Relaxed surfaces of HgMg2Zn2Se5 (C2)

Miller indices refer to the conventional cell with roughly a = 13.2 Å, b = 5.9 Å, c = 9.3 Å, beta = 135.0°. A slab's termination, or an adsorbate's site, needn't be the most stable one. Unless it was free, the lattice is the bulk crystal's, which may come from another functional.

A (30-2) slab (5 Hg, 10 Mg, 25 Se and 10 Zn atoms), relaxed in r2SCAN:
50
Lattice="5.8802 0 0 0 20.8332 0 0 0 22.7554" pbc="T T F"
Se 4.247 16.777 6.942
Se 4.428 8.376 7.021
Se 4.532 0.178 7.146
Se 4.36 4.435 7.13
Se 4.516 12.858 7.168
Mg 3.249 2.261 7.694
Hg 3.332 10.613 7.678
Mg 3.238 18.949 7.697
Zn 3.268 6.44 7.764
Zn 3.234 14.774 7.751
Hg 5.688 16.888 9.142
Zn 5.749 0.184 9.249
Se 1.25 2.238 9.237
Mg 5.79 4.428 9.236
Mg 5.784 8.531 9.201
Se 1.463 6.478 9.339
Se 1.252 10.712 9.326
Zn 5.77 12.765 9.259
Se 1.409 14.723 9.291
Se 1.385 19.062 9.402
Se 4.381 0.131 11.329
Se 4.242 8.545 11.299
Mg 2.843 10.709 11.338
Hg 2.861 2.345 11.378
Se 4.381 4.56 11.427
Zn 2.85 6.515 11.373
Se 4.432 12.762 11.378
Mg 2.843 14.815 11.417
Zn 2.85 19.009 11.383
Se 4.242 16.979 11.456
Se 1.385 6.462 13.354
Se 1.252 14.812 13.429
Se 1.463 19.046 13.417
Mg 5.79 0.263 13.519
Se 1.25 2.452 13.519
Zn 5.749 4.507 13.506
Se 1.409 10.801 13.464
Zn 5.77 12.759 13.496
Hg 5.688 8.636 13.613
Mg 5.784 16.993 13.555
Zn 3.234 10.75 15.004
Zn 3.268 19.084 14.992
Mg 3.249 2.43 15.061
Mg 3.238 6.575 15.058
Hg 3.332 14.911 15.078
Se 4.36 0.256 15.626
Se 4.532 4.513 15.609
Se 4.516 12.666 15.587
Se 4.428 17.148 15.734
Se 4.247 8.747 15.813

A (42-1) slab (5 Hg, 10 Mg, 25 Se and 10 Zn atoms), relaxed in r2SCAN with the first 10 atoms held:
50
Lattice="7.243 0 0 2.5965 16.9265 0 0 0 22.7581" pbc="T T F"
Se 4.801 0.761 11.314
Se 2.682 14.427 11.297
Mg 0.023 0.063 11.407
Hg 4.852 3.436 11.395
Se 2.304 4.243 11.404
Mg 2.437 6.811 11.384
Zn 7.311 10.189 11.382
Se 5.043 11.141 11.443
Zn 4.995 13.601 11.396
Se 7.273 7.723 11.461
Se 5.103 10.953 6.952
Se 2.485 14.195 7.042
Se 4.586 0.749 7.131
Se 7.332 7.636 7.142
Se 2.3 4.267 7.209
Mg 4.497 3.178 7.737
Mg 4.748 13.341 7.68
Hg 9.501 16.678 7.733
Zn 2.111 6.569 7.781
Zn 7.094 9.914 7.76
Zn 3.61 0.045 9.239
Se 6.203 4.263 9.235
Hg 3.841 10.261 9.152
Mg 8.588 13.564 9.241
Zn 1.285 3.439 9.257
Mg 6.15 6.83 9.269
Se 3.69 7.564 9.28
Se 1.321 0.974 9.372
Se 8.49 10.994 9.379
Se 6.184 14.49 9.408
Se 3.804 7.688 13.382
Se 8.535 10.986 13.377
Se 6.082 14.434 13.434
Mg 3.611 0.065 13.526
Se 1.192 0.974 13.498
Zn 1.255 3.458 13.532
Se 6.211 4.415 13.499
Zn 6.137 6.9 13.538
Mg 3.737 10.26 13.524
Hg 8.668 13.666 13.585
Zn 4.598 13.42 15.018
Zn 9.547 16.786 15.021
Mg 4.641 3.229 15.072
Hg 2.085 6.586 15.057
Mg 6.949 10.07 15.095
Se 4.864 0.8 15.621
Se 2.343 4.075 15.62
Se 7.052 7.628 15.677
Se 4.77 11.153 15.684
Se 2.619 14.536 15.767

A (22-3) slab (5 Hg, 10 Mg, 25 Se and 10 Zn atoms), relaxed in r2SCAN with the first 10 atoms held:
50
Lattice="7.1478 0 0 2.1813 16.9973 0 0 0 22.9548" pbc="T T F"
Se 1.126 5.875 11.334
Se 8.098 16.217 11.424
Mg 1.154 3.319 11.52
Mg 5.876 6.78 11.468
Zn 3.464 10.119 11.51
Se 3.527 12.575 11.471
Hg 8.18 13.547 11.493
Zn 5.755 16.967 11.464
Se 3.564 2.425 11.62
Se 5.809 9.352 11.56
Se 3.587 2.536 6.954
Se 3.41 12.914 7.124
Se 6.041 9.248 7.154
Se 1.156 6.06 7.266
Se 8.302 16.132 7.288
Mg 1.448 3.606 7.714
Mg 3.886 0.186 7.765
Hg 3.842 10.451 7.762
Zn 8.494 13.828 7.849
Zn 6.19 6.987 7.858
Hg 4.609 3.278 9.266
Zn 2.28 6.785 9.299
Se 6.954 12.674 9.259
Mg 4.557 13.596 9.316
Se 7.168 2.4 9.409
Se 4.621 5.983 9.36
Mg 7.033 10.101 9.366
Zn 9.306 16.931 9.354
Se 2.289 9.232 9.548
Se 4.521 16.165 9.484
Se 4.574 16.062 13.41
Se 4.757 5.783 13.538
Se 2.204 9.35 13.502
Se 7.061 2.516 13.643
Zn 6.993 10.088 13.642
Mg 2.178 16.922 13.623
Zn 4.707 3.331 13.656
Hg 2.193 6.66 13.679
Se 6.972 12.573 13.673
Mg 4.581 13.522 13.659
Zn 1.448 3.573 15.149
Zn 8.512 13.681 15.131
Hg 4 0.206 15.195
Mg 3.758 10.367 15.212
Mg 6.211 6.892 15.265
Se 3.589 2.695 15.737
Se 5.986 9.336 15.729
Se 3.441 12.774 15.81
Se 8.35 15.966 15.795
Se 1.214 5.796 15.973

A (101) slab (5 Hg, 10 Mg, 25 Se and 10 Zn atoms), relaxed in r2SCAN:
50
Lattice="5.8802 0 0 0 20.7029 0 0 0 22.8879" pbc="T T F"
Se 1.57 0.176 6.985
Se 1.349 16.695 7.087
Se 1.559 4.193 7.178
Se 1.435 8.179 7.223
Se 1.307 12.338 7.152
Mg 2.653 10.306 7.747
Hg 2.572 14.521 7.749
Mg 2.676 18.729 7.685
Zn 2.637 2.164 7.763
Zn 2.623 6.214 7.84
Se 4.437 2.108 9.329
Mg 0.083 4.162 9.265
Se 4.542 6.299 9.275
Zn 0.117 8.301 9.262
Zn 0.118 12.386 9.274
Mg 0.134 16.553 9.333
Hg 0.258 20.687 9.258
Se 4.596 10.342 9.359
Se 4.581 14.408 9.452
Se 4.448 18.589 9.458
Se 1.602 12.466 11.293
Hg 2.975 6.173 11.444
Se 1.406 8.343 11.39
Mg 3.056 10.332 11.419
Zn 3.067 14.462 11.391
Se 1.676 16.525 11.444
Mg 3.056 2.015 11.469
Se 1.406 4.003 11.498
Zn 3.067 18.587 11.497
Se 1.602 20.584 11.595
Se 4.448 14.461 13.43
Se 4.581 18.641 13.436
Se 4.596 2.005 13.529
Zn 0.117 4.045 13.626
Se 4.542 6.048 13.613
Mg 0.083 8.185 13.623
Se 4.437 10.239 13.559
Hg 0.258 12.362 13.63
Mg 0.134 16.497 13.555
Zn 0.118 20.664 13.614
Zn 2.623 6.132 15.048
Mg 2.653 2.041 15.141
Zn 2.637 10.182 15.125
Hg 2.572 18.529 15.139
Mg 2.676 14.32 15.203
Se 1.307 0.009 15.736
Se 1.435 4.167 15.665
Se 1.559 8.154 15.71
Se 1.349 16.354 15.801
Se 1.57 12.17 15.903
